Relaxed structures from a DFT study of these cases:
- (dimethylamino)trimethylsilane adsorbed on 4H-SiC(0001), with one H on each top Si atom
- the reaction Si-H* + SiMe3(NMe2) → Si-SiMe3* + HNMe2 (SiMe3(NMe2) = (dimethylamino)trimethylsilane) on 4H-SiC(0001), with one H on each top Si atom
- the reaction Si-H* + SiMe3(NMe2) → Si-NMe2* + SiHMe3 (SiMe3(NMe2) = (dimethylamino)trimethylsilane) on 4H-SiC(0001), with one H on each top Si atom

They can include metastable forms and reference structures, such as a clean host or a free molecule. Learned potentials proposed many of the starting structures, and made any amorphous part.

A slab (C51H32Si49), relaxed in r2SCAN+rVV10 with the first 36 atoms held:
132
Lattice="10.6518 0 0 -5.3259 9.2248 0 0 0 32.5" pbc="T T F"
H 0 0 6
H 5.326 0 6
H 2.663 1.537 6
H 7.989 1.537 6
H 0 3.075 6
H 5.326 3.075 6
H -2.663 4.612 6
H 2.663 4.612 6
H 0 6.15 6
H 5.326 6.15 6
H -2.663 7.687 6
H 2.663 7.687 6
C 0 0 7.098
C 5.326 0 7.098
C 2.663 1.537 7.098
C 7.989 1.537 7.098
C 0 3.075 7.098
C 5.326 3.075 7.098
C -2.663 4.612 7.098
C 2.663 4.612 7.098
C 0 6.15 7.098
C 5.326 6.15 7.098
C -2.663 7.687 7.098
C 2.663 7.687 7.098
Si 3.551 0 7.729
Si 8.876 0 7.729
Si 0.888 1.537 7.729
Si 6.214 1.537 7.729
Si -1.775 3.075 7.729
Si 3.551 3.075 7.729
Si 0.888 4.612 7.729
Si 6.214 4.612 7.729
Si -1.775 6.15 7.729
Si 3.551 6.15 7.729
Si -4.438 7.687 7.729
Si 0.888 7.687 7.729
C 8.877 0 9.616
C 0.888 1.535 9.615
C 6.211 1.539 9.617
C -1.777 3.076 9.616
C 3.551 3.075 9.616
C 0.89 4.613 9.615
C 6.212 4.614 9.619
C -1.775 6.149 9.616
C 3.553 6.15 9.619
C 0.891 7.688 9.617
C 6.213 7.685 9.619
C -1.775 9.222 9.617
Si 5.326 0 10.245
Si 2.664 1.535 10.241
Si 7.987 1.538 10.242
Si 0 3.075 10.238
Si 5.324 3.077 10.249
Si -2.665 4.614 10.248
Si 2.666 4.613 10.248
Si 0.002 6.151 10.242
Si -2.664 7.684 10.249
Si 2.667 7.688 10.249
Si 5.325 9.222 10.248
Si 5.326 6.15 10.254
C 5.326 0 12.128
C 2.665 1.534 12.122
C 7.986 1.537 12.122
C 0 3.075 12.114
C 5.323 3.079 12.135
C -2.665 4.615 12.133
C 2.667 4.613 12.133
C 5.326 6.15 12.142
C 0.002 6.153 12.122
C -2.665 7.682 12.135
C 2.669 7.687 12.135
C 5.325 9.221 12.133
Si -0.89 1.54 12.748
Si 1.774 3.071 12.748
Si -0.883 4.613 12.748
Si 1.777 -0.001 12.759
Si 7.102 -0.001 12.761
Si 4.439 1.538 12.761
Si 7.1 3.073 12.759
Si 4.442 4.62 12.788
Si 7.094 6.149 12.787
Si 1.775 6.152 12.759
Si -0.888 7.686 12.761
Si 4.444 7.68 12.787
C 1.779 -0.001 14.647
C 9.758 1.546 14.63
C 1.771 3.064 14.63
C 7.1 3.072 14.647
C -0.876 4.613 14.63
C 1.774 6.152 14.647
C 7.101 0 14.654
C 4.438 1.537 14.654
C 4.438 4.619 14.694
C 7.096 6.145 14.695
C -0.887 7.687 14.654
C 4.445 7.684 14.694
Si 0 3.075 15.25
Si 0.001 0.022 15.253
Si 5.326 0 15.269
Si 2.661 1.538 15.261
Si 7.991 1.538 15.261
Si 5.328 3.071 15.273
Si -2.643 4.6 15.253
Si 2.644 4.601 15.253
Si 0 6.147 15.261
Si -2.661 7.69 15.273
Si 2.659 7.687 15.273
Si 5.326 6.15 15.419
H 0.018 0.125 16.725
H 0 3.075 16.741
H -2.562 4.534 16.725
H 2.547 4.563 16.725
H 5.326 0 16.76
H 2.654 1.549 16.753
H 8.003 1.539 16.753
H 5.348 3.044 16.765
H -0.006 6.136 16.753
H -2.647 7.722 16.765
H 2.626 7.684 16.765
Si 5.326 6.151 17.913
H 3.82 4.191 18.45
H -2.875 5.822 18.443
H 4.383 8.437 18.445
H 6.911 4.281 18.514
H 2.913 5.709 18.509
H -4.501 8.462 18.51
C 3.879 5.248 18.709
C 6.832 5.35 18.709
C 5.267 7.856 18.708
H 4.066 5.317 19.787
H 6.683 5.484 19.786
H 5.23 7.661 19.786

A slab (C50H29NSi48), relaxed in r2SCAN+rVV10 with the first 36 atoms held:
128
Lattice="10.6518 0 0 -5.3259 9.2248 0 0 0 32.5" pbc="T T F"
H 0 0 6
H 5.326 0 6
H 2.663 1.537 6
H 7.989 1.537 6
H 0 3.075 6
H 5.326 3.075 6
H -2.663 4.612 6
H 2.663 4.612 6
H 0 6.15 6
H 5.326 6.15 6
H -2.663 7.687 6
H 2.663 7.687 6
C 0 0 7.098
C 5.326 0 7.098
C 2.663 1.537 7.098
C 7.989 1.537 7.098
C 0 3.075 7.098
C 5.326 3.075 7.098
C -2.663 4.612 7.098
C 2.663 4.612 7.098
C 0 6.15 7.098
C 5.326 6.15 7.098
C -2.663 7.687 7.098
C 2.663 7.687 7.098
Si 3.551 0 7.729
Si 8.877 0 7.729
Si 0.888 1.537 7.729
Si 6.214 1.537 7.729
Si -1.775 3.075 7.729
Si 3.551 3.075 7.729
Si 0.888 4.612 7.729
Si 6.213 4.612 7.729
Si -1.775 6.15 7.729
Si 3.551 6.15 7.729
Si -4.438 7.687 7.729
Si 0.888 7.687 7.729
C 8.876 0.001 9.617
C 0.885 1.534 9.614
C 6.212 1.54 9.615
C -1.776 3.078 9.616
C 3.551 3.074 9.616
C 0.891 4.612 9.615
C 6.212 4.615 9.62
C -1.775 6.149 9.616
C 3.553 6.15 9.62
C 0.892 7.688 9.615
C 6.212 7.686 9.62
C -1.777 9.222 9.615
Si 2.661 1.536 10.239
Si 7.987 1.54 10.241
Si 0.002 3.075 10.239
Si 5.325 3.078 10.248
Si 2.667 4.612 10.248
Si 7.986 4.615 10.248
Si 0.002 6.151 10.24
Si -2.664 7.683 10.248
Si 2.667 7.687 10.25
Si 0 9.223 10.239
Si 5.324 9.221 10.249
Si 5.325 6.151 10.258
C 2.66 1.536 12.117
C 7.987 1.541 12.121
C 0.003 3.075 12.116
C 5.325 3.079 12.134
C -2.666 4.616 12.134
C 2.671 4.611 12.134
C 0.003 6.152 12.118
C -2.665 7.68 12.134
C 2.668 7.688 12.137
C -0.001 9.222 12.116
C 5.323 9.22 12.137
C 5.324 6.153 12.151
Si 4.434 1.533 12.743
Si -0.882 4.614 12.744
Si 7.098 0.004 12.751
Si -0.889 1.542 12.75
Si 1.777 3.074 12.757
Si 7.101 3.076 12.765
Si 4.443 4.617 12.792
Si 1.776 6.146 12.757
Si 7.095 6.148 12.792
Si -0.888 7.685 12.757
Si 4.439 7.686 12.799
Si -3.548 9.223 12.757
C 7.091 0.01 14.633
C 4.429 1.527 14.619
C -0.891 1.551 14.632
C 1.779 3.074 14.649
C -0.874 4.615 14.62
C 1.774 6.143 14.642
C -0.888 7.684 14.65
C -3.544 9.223 14.641
C 7.101 3.075 14.666
C 4.45 4.622 14.702
C 7.087 6.145 14.7
C 4.431 7.7 14.724
Si 0.016 0.039 15.261
Si 5.319 0.003 15.252
Si 2.666 1.535 15.256
Si 7.991 1.534 15.259
Si 5.313 3.046 15.256
Si 0.001 3.082 15.252
Si -2.632 4.61 15.257
Si 2.661 4.612 15.282
Si 0.001 6.146 15.256
Si -2.663 7.689 15.281
Si 2.622 7.693 15.262
Si 5.313 6.173 15.396
H 5.32 0.02 16.743
H 0.097 0.192 16.733
H 2.683 1.532 16.746
H 5.262 2.892 16.73
H -0.014 3.088 16.743
H -2.477 4.579 16.732
H -0.006 6.13 16.747
H 2.453 7.699 16.735
H 8.004 1.512 16.752
H 2.615 4.607 16.773
H -2.638 7.726 16.772
N 5.275 6.23 17.128
H 6.322 4.403 17.409
H 4.23 8.04 17.505
C 5.866 5.203 17.975
C 4.722 7.234 18.025
H 5.1 4.756 18.621
H 6.644 5.638 18.615
H 5.519 7.667 18.643
H 3.987 6.77 18.695
